Relaxed structures: P42/mnm IrO2(110) on Pm-3m CoAl(100)

2 cells of IrO2(110) on 5 of CoAl(100), with [1-10] along [012]; the film is strained by −0.3% and −0.4% in the plane and +0.3% along its normal. The learned potential PET-MAD placed the film on the substrate, for up to three pairs of terminations. DFT then relaxed up to 6 Å on each side of the interface, with the rest of the substrate held and the rest of the film rigid, and the same atoms of each slab alone.

The interface (25 Al, 25 Co, 16 Ir and 32 O atoms), relaxed in r2SCAN+rVV10:
98
Lattice="2.8165 5.633 0 -5.633 2.8165 0 0 0 40.32" pbc="T T F"
Co -0.001 0.001 7.214
Co -2.817 2.817 7.214
Co -0.001 2.817 7.214
Co -2.817 5.634 7.214
Co -0.001 5.634 7.214
Al -1.409 1.41 8.476
Al -4.225 4.226 8.476
Al -1.408 4.226 8.476
Al 1.408 4.226 8.476
Al -1.408 7.043 8.476
Co 0 0 9.925
Co -2.816 2.817 9.925
Co 0 2.817 9.925
Co -2.816 5.633 9.925
Co 0 5.633 9.925
Al -1.408 1.409 11.309
Al -4.225 4.226 11.309
Al -1.408 4.226 11.309
Al 1.408 4.226 11.309
Al -1.408 7.042 11.309
Co 0 0 12.709
Co -2.816 2.817 12.709
Co 0 2.817 12.709
Co -2.816 5.633 12.709
Co 0 5.633 12.709
Al -1.408 1.408 14.117
Al -4.225 4.225 14.117
Al -1.408 4.225 14.117
Al 1.408 4.225 14.117
Al -1.408 7.041 14.117
Co -5.626 2.817 15.516
Co -2.818 2.817 15.527
Co -0.009 2.814 15.516
Co -2.815 5.628 15.515
Co -0.003 5.639 15.519
Al 1.404 4.223 16.922
Al -1.412 1.409 16.972
Al -4.223 4.226 16.973
Al -1.417 4.222 16.975
Al -1.404 7.039 16.973
Co -2.774 8.426 18.349
Co -0.028 2.819 18.36
Co -2.837 5.612 18.359
Co -0.018 5.653 18.355
Co -2.804 2.842 18.472
Al 1.39 4.236 19.584
Al -1.337 1.331 19.824
Al -1.327 7.09 19.924
Al -4.327 4.25 19.959
Al -1.443 4.205 19.993
O -1.699 5.753 21.131
O 1.121 4.43 21.273
O -1.251 3.34 21.729
O -4.073 4.691 21.764
Ir -0.422 1.469 22.102
Ir -3.242 2.834 22.069
Ir -3.173 6.411 22.445
Ir -0.336 5.034 22.473
O 0.504 6.781 22.611
O -2.338 8.172 22.569
O -1.794 5.654 23.629
O 1.033 4.246 23.651
O -0.298 1.636 24.315
O -3.107 3.072 24.276
Ir -1.735 2.27 25.509
Ir -4.556 3.682 25.509
O 0.213 6.161 25.528
O -2.603 7.569 25.53
O -0.868 3.999 25.578
Ir 1.08 4.369 25.561
O -3.686 5.408 25.579
Ir -1.739 5.775 25.55
O -0.332 1.561 26.749
O -3.148 2.969 26.749
O 1.077 4.381 27.489
O -1.74 5.79 27.489
O -2.281 1.185 28.732
Ir -0.33 1.566 28.716
O -5.097 2.594 28.732
Ir -3.147 2.974 28.716
O -1.198 3.351 28.706
O -4.014 4.759 28.706
Ir -0.332 5.085 28.712
Ir -3.148 6.493 28.712
O 1.064 4.356 29.913
O -1.753 5.764 29.913
O -0.317 1.595 30.662
O -3.134 3.003 30.662
Ir 1.096 4.419 31.831
Ir -1.72 5.827 31.831
Ir -1.721 2.307 31.917
Ir -4.538 3.715 31.917
O 0.225 6.194 31.948
O -2.591 7.603 31.948
O -0.848 4.05 31.957
O -3.665 5.458 31.957
O -0.316 1.596 33.069
O -3.132 3.005 33.069

The strained slab of P42/mnm IrO2(110) alone (16 Ir and 32 O atoms), relaxed in r2SCAN+rVV10:
48
Lattice="2.8165 5.633 0 -5.633 2.8165 0 0 0 25.6" pbc="T T F"
O 1.083 4.396 6.847
O -1.734 5.804 6.847
O -2.272 1.208 8.001
O -5.088 2.616 8.001
O -1.195 3.361 8.005
O -4.012 4.77 8.005
Ir -0.325 5.101 8.016
Ir -3.142 6.51 8.016
Ir -0.325 1.581 8.099
Ir -3.141 2.99 8.099
O 1.081 4.393 9.252
O -1.735 5.801 9.252
O -0.339 1.553 10.008
O -3.155 2.961 10.008
Ir -1.741 2.269 11.215
Ir -4.558 3.677 11.215
O -0.872 4.007 11.2
Ir 1.075 4.382 11.201
O -3.689 5.415 11.2
Ir -1.741 5.79 11.201
O 0.206 6.163 11.208
O -2.611 7.572 11.209
O -0.334 1.562 12.43
O -3.151 2.97 12.43
O 1.074 4.383 13.17
O -1.742 5.791 13.17
O -2.283 1.187 14.413
Ir -0.333 1.567 14.398
O -5.099 2.595 14.413
Ir -3.149 2.975 14.398
O -1.2 3.352 14.387
O -4.017 4.76 14.387
Ir -0.334 5.086 14.393
Ir -3.151 6.495 14.393
O 1.061 4.357 15.595
O -1.755 5.765 15.595
O -0.319 1.597 16.343
O -3.136 3.005 16.343
Ir 1.094 4.42 17.512
Ir -1.723 5.828 17.512
Ir -1.724 2.308 17.598
Ir -4.54 3.716 17.598
O -0.85 4.051 17.638
O -3.667 5.459 17.638
O 0.223 6.195 17.629
O -2.594 7.604 17.629
O -0.318 1.598 18.75
O -3.135 3.006 18.75

The interface (25 Al, 25 Co, 16 Ir and 32 O atoms), relaxed in r2SCAN+rVV10:
98
Lattice="2.8165 5.633 0 -5.633 2.8165 0 0 0 40.32" pbc="T T F"
Al -1.41 1.409 7.287
Al -4.226 4.226 7.287
Al -1.41 4.226 7.287
Al 1.407 4.226 7.287
Al -1.41 7.043 7.287
Co -2.817 2.816 8.61
Co 0 2.816 8.61
Co -2.817 5.632 8.61
Co 0 5.633 8.61
Co 2.816 5.633 8.61
Al -1.409 1.408 10.064
Al -4.225 4.224 10.064
Al -1.409 4.224 10.064
Al 1.408 4.224 10.064
Al -1.409 7.041 10.064
Co -5.632 2.817 11.455
Co -2.816 2.817 11.455
Co 0.001 2.817 11.455
Co -2.816 5.633 11.455
Co 0.001 5.633 11.455
Al -1.408 1.408 12.857
Al -4.225 4.225 12.857
Al -1.408 4.225 12.857
Al 1.408 4.225 12.857
Al -1.408 7.041 12.857
Co 0 0 14.265
Co -2.816 2.817 14.265
Co 0 2.817 14.265
Co -2.816 5.633 14.265
Co 0 5.633 14.265
Al -1.414 1.409 15.692
Al -4.225 4.224 15.691
Al -1.404 4.223 15.692
Al 1.412 4.223 15.68
Al -1.413 7.043 15.68
Co -0.001 5.633 17.04
Co 0.009 0.035 17.081
Co -2.801 2.826 17.101
Co -0.018 2.805 17.102
Co -2.828 5.597 17.08
Al 1.385 4.236 18.411
Al -1.389 7.029 18.411
Al -1.346 1.466 18.627
Al -4.226 4.224 18.606
Al -1.474 4.166 18.627
Co -0.002 5.633 19.624
Co -2.918 5.793 19.823
Co -2.72 8.289 19.823
Co -2.988 2.683 20.09
Co 0.165 2.947 20.089
O -2.822 7.041 21.215
O -0.006 5.631 21.33
O -3.348 2.421 22
O 0.521 3.208 22
Ir -4.231 4.222 22.091
Ir -1.414 2.814 22.22
O -0.538 1.045 22.351
O -2.292 4.583 22.352
Ir 1.41 4.939 22.447
Ir -1.422 6.322 22.447
O -0.007 5.629 23.642
O -2.823 7.037 23.62
O -4.233 4.219 24.229
O -1.417 2.811 24.274
Ir -0.009 2.101 25.491
Ir -2.824 3.521 25.491
O 0.859 3.84 25.525
O -1.957 5.253 25.534
O 1.939 6.002 25.534
Ir -2.825 7.036 25.544
O -0.876 7.415 25.526
Ir -0.009 5.628 25.553
O -1.417 2.809 26.738
O -4.234 4.218 26.738
O -0.009 5.63 27.477
O -2.826 7.039 27.477
O -0.55 1.026 28.72
O -3.366 2.434 28.72
Ir -1.416 2.815 28.705
O 0.533 3.191 28.694
Ir -4.232 4.223 28.705
O -2.284 4.6 28.694
Ir 1.399 4.926 28.7
Ir -1.418 6.334 28.7
O -0.022 5.604 29.902
O -2.839 7.013 29.902
O -1.403 2.844 30.65
O -4.219 4.252 30.65
Ir 0.01 5.667 31.819
Ir -2.806 7.076 31.819
Ir 0.01 2.147 31.906
Ir -2.807 3.556 31.906
O 0.883 3.89 31.945
O -1.934 5.299 31.945
O 1.956 6.035 31.936
O -0.861 7.443 31.936
O -1.401 2.845 33.057
O -4.218 4.253 33.057
